Relaxed point defects in WTa4C5 (I4/m)

Each is one defect in a periodic cell, named by the atoms that it adds and removes. Nearby atoms may have rearranged, and its site needn't be the most stable one. Unless it was free, the lattice is the bulk crystal's, which may come from another functional.

One interstitial H atom (C10HTa8W2), relaxed in r2SCAN with the lattice free:
21
Lattice="3.5492 -3.5308 2.2461 7.0849 0.0018 4.5165 10.6654 -10.5617 15.7428" pbc="T T T"
C 2.876 -1.45 2.252
H 3.876 -2.863 3.815
Ta 5.84 -2.733 4.527
C 8.538 -4.262 6.749
Ta 7.937 -2.168 6.749
Ta 6.291 -4.793 6.779
C 9.255 -6.321 8.98
Ta 8.502 -4.329 8.964
C 10.64 -3.595 9.094
W 7.126 -7.028 9.187
C 9.955 -8.455 11.224
Ta 9.312 -6.251 11.202
C 11.377 -5.631 11.238
C 10.68 -10.572 13.429
C 12.093 -7.749 13.482
Ta 13.416 -11.939 15.702
C 12.78 -9.879 15.737
Ta 15.012 -9.207 15.722
Ta 15.6 -11.372 17.995
W 17.743 -10.625 19.902
C 18.505 -12.683 20.247
